Relaxed structures from a DFT study of the aqueous cleavage of the Si-N bond of Si(NHSiH3)3-NH2 (a cluster model of silicon nitride) by water (helped by H2SO4); 3 further explicit waters, its parts already together

They can include metastable forms and fragments. Learned potentials proposed many of the starting structures.

The reactants' complex (24 H, 4 N, 8 O, 1 S and 4 Si atoms, singlet), relaxed in B3LYP-D4 in a continuum of water:
41
pbc="F F F"
Si 2.189 1.282 -3.702
N 2.118 1.308 -1.966
Si 0.968 0.565 -0.954
N 0.647 -1.053 -1.341
Si 1.754 -2.322 -1.742
N -0.45 1.475 -0.778
Si -0.736 3.094 -1.322
N 1.793 0.577 0.695
O -2.88 -3.258 3.269
O -2.407 -0.486 3.534
S -1.617 0.206 2.518
O -2.314 0.276 1.227
O -1.107 1.497 2.961
O -0.31 -0.662 2.276
O -0.884 -2.975 1.398
O -2.206 -1.768 -0.691
O 1.166 2.942 2.132
H 0.93 0.671 -4.187
H 2.324 2.659 -4.236
H 3.337 0.48 -4.196
H 2.832 1.877 -1.507
H -0.344 -1.322 -1.291
H 3.108 -1.902 -1.306
H 1.366 -3.576 -1.052
H 1.799 -2.595 -3.203
H -1.193 1.075 -0.193
H 0.124 4.091 -0.629
H -2.156 3.414 -1.038
H -0.478 3.225 -2.777
H 2.756 0.221 0.689
H 1.247 -0.007 1.352
H -2.653 -3.71 4.095
H -2.791 -2.301 3.468
H -1.374 -2.756 0.57
H 0.328 2.51 2.403
H -0.529 -1.619 1.917
H -1.58 -3.267 2.036
H -2.4 -1.027 -0.077
H -3.063 -2.048 -1.046
H 0.896 3.679 1.564
H 1.792 1.528 1.129

The products' complex (24 H, 4 N, 8 O, 1 S and 4 Si atoms, singlet), relaxed in B3LYP-D4 in a continuum of water:
41
pbc="F F F"
Si 1.841 2.61 -1.832
N 0.663 1.213 -1.886
Si 1.142 -0.274 -0.921
N 2.493 -1.025 -1.609
Si 2.521 -2.454 -2.602
N 1.471 0.379 0.604
Si 2.65 -0.051 1.798
N -1.413 -0.591 2.73
O -0.095 -1.312 -1.079
O -3.129 1.205 0.33
S -2.072 2.269 0.419
O -1.526 2.49 -0.952
O -0.973 1.779 1.303
O -2.65 3.508 0.955
O -2.591 -0.746 -1.417
O -4.24 -0.215 2.366
O -0.494 -2.834 1.234
H 1.581 3.326 -0.574
H 1.547 3.436 -3.019
H 3.198 2.035 -1.884
H 0.469 0.945 -2.862
H 3.405 -0.608 -1.423
H 3.903 -2.599 -3.118
H 1.573 -2.332 -3.736
H 2.16 -3.673 -1.835
H 0.705 0.981 0.947
H 2.219 -1.19 2.653
H 2.877 1.122 2.676
H 3.912 -0.432 1.123
H -1.059 -1.429 2.218
H -0.999 -0.558 3.667
H -1.062 -1.048 -1.233
H -1.17 0.281 2.206
H -2.823 -0.004 -0.793
H -4.688 0.358 3.006
H -2.773 -0.401 -2.305
H -2.449 -0.624 2.801
H -3.925 0.392 1.65
H -0.261 1.61 -1.522
H 0.372 -3.145 1.541
H -0.312 -2.392 0.375

An intermediate (24 H, 4 N, 8 O, 1 S and 4 Si atoms, singlet), relaxed in B3LYP-D4 in a continuum of water:
41
pbc="F F F"
Si -2.299 -2.138 0.496
N -0.884 -1.189 0.203
Si 0.078 -0.157 1.19
N 1.053 -0.846 2.456
Si 1.557 -2.493 2.615
N 1.618 -0.321 -0.098
Si 3.215 0.253 0.515
N -1.42 0.152 2.479
O -0.639 -0.847 -2.845
O -0.094 3.227 -2.504
S 1.328 2.595 -2.257
O 2.219 3.345 -3.118
O 1.624 2.748 -0.823
O 1.238 1.168 -2.609
O -1.871 2.398 -0.877
O 0.043 1.493 0.993
O -3.018 0.285 -2.141
H -2.477 -3.059 -0.651
H -3.535 -1.326 0.655
H -2.146 -2.924 1.749
H -0.591 -1.252 -0.775
H 0.996 -0.356 3.352
H 1.891 -3.009 1.265
H 0.513 -3.38 3.195
H 2.752 -2.569 3.491
H 1.405 0.137 -1.001
H 4.015 0.68 -0.654
H 3.87 -0.895 1.172
H 3.015 1.37 1.453
H -1.118 0.823 3.194
H -1.724 -0.68 2.995
H 0 -0.101 -2.856
H 1.705 -1.316 -0.335
H -0.543 -1.285 -3.704
H -2.252 0.567 2.047
H -0.814 2.87 -1.842
H -2.322 1.618 -1.295
H -1.376 2.046 -0.107
H 0.68 1.939 0.387
H -2.203 -0.163 -2.48
H -3.487 0.592 -2.931

An intermediate (24 H, 4 N, 8 O, 1 S and 4 Si atoms, singlet), relaxed in B3LYP-D4 in a continuum of water:
41
pbc="F F F"
Si -3.302 1.351 0.481
N -2.035 1.315 -0.715
Si -0.448 0.707 -0.558
N 0.914 1.503 0.107
Si 1.239 3.179 0.33
N -0.099 -1.003 -1.16
Si -1.472 -1.902 -1.952
N -0.007 1.334 -2.393
O 2.503 -0.473 -2.134
O 2.723 -0.794 0.575
S 2.39 -2.047 1.312
O 2.098 -1.715 2.734
O 3.494 -3.015 1.224
O 1.153 -2.639 0.689
O -1.333 -2.513 1.673
O -0.928 -0.016 1.104
O 0.482 0.358 3.204
H -2.901 2.057 1.722
H -3.795 0.001 0.841
H -4.418 2.104 -0.146
H -2.276 1.8 -1.579
H 1.566 0.853 0.567
H 0.422 3.938 -0.649
H 0.894 3.667 1.694
H 2.68 3.463 0.107
H 0.298 -1.602 -0.384
H -1.812 -1.143 -3.171
H -0.954 -3.248 -2.261
H -2.583 -1.934 -0.988
H 0.953 1.057 -2.637
H -0.618 0.996 -3.145
H 3.001 -1.121 -2.652
H 0.719 -0.958 -1.808
H 2.736 -0.65 -1.189
H -0.036 2.357 -2.451
H -1.434 -2.615 2.631
H -0.382 -2.713 1.477
H -1.214 -0.974 1.289
H -0.363 0.245 1.92
H 1.139 -0.381 3.063
H 1.006 1.173 3.229

An intermediate (24 H, 4 N, 8 O, 1 S and 4 Si atoms, singlet), relaxed in B3LYP-D4 in a continuum of water:
41
pbc="F F F"
Si -0.212 2.465 -2.011
N 0.273 1.258 -0.858
Si -0.676 0.697 0.5
N 0.209 -0.108 1.75
Si -0.275 -0.423 3.372
N -2.387 0.87 0.573
Si -3.611 -0.268 0.108
N -0.457 2.458 1.402
O -0.987 -1.001 -0.39
O 2.334 -3.053 -1.041
S 2.905 -1.723 -1.251
O 2.81 -1.06 0.192
O 4.309 -1.746 -1.629
O 2.095 -0.884 -2.145
O 0.017 -3.276 0.43
O 2.917 1.533 0.188
O -0.493 -1.335 -2.952
H -1.301 2.012 -2.916
H 0.96 2.828 -2.843
H -0.696 3.66 -1.278
H 0.243 -3.326 1.372
H 0.938 -0.734 1.398
H -1.033 0.751 3.875
H -1.155 -1.617 3.521
H 0.922 -0.645 4.222
H -2.76 1.727 0.977
H -3.533 -1.557 0.84
H -4.907 0.373 0.461
H -3.637 -0.559 -1.347
H -0.86 3.253 0.896
H 0.538 2.664 1.525
H -0.887 -1.102 -1.385
H -0.874 2.476 2.338
H 0.882 -3.253 -0.044
H 2.948 -0.05 0.163
H 2.006 1.666 -0.177
H -0.629 -1.851 0.017
H 3.516 1.939 -0.458
H 0.752 0.486 -1.338
H 0.481 -1.305 -2.814
H -0.685 -2.24 -3.243
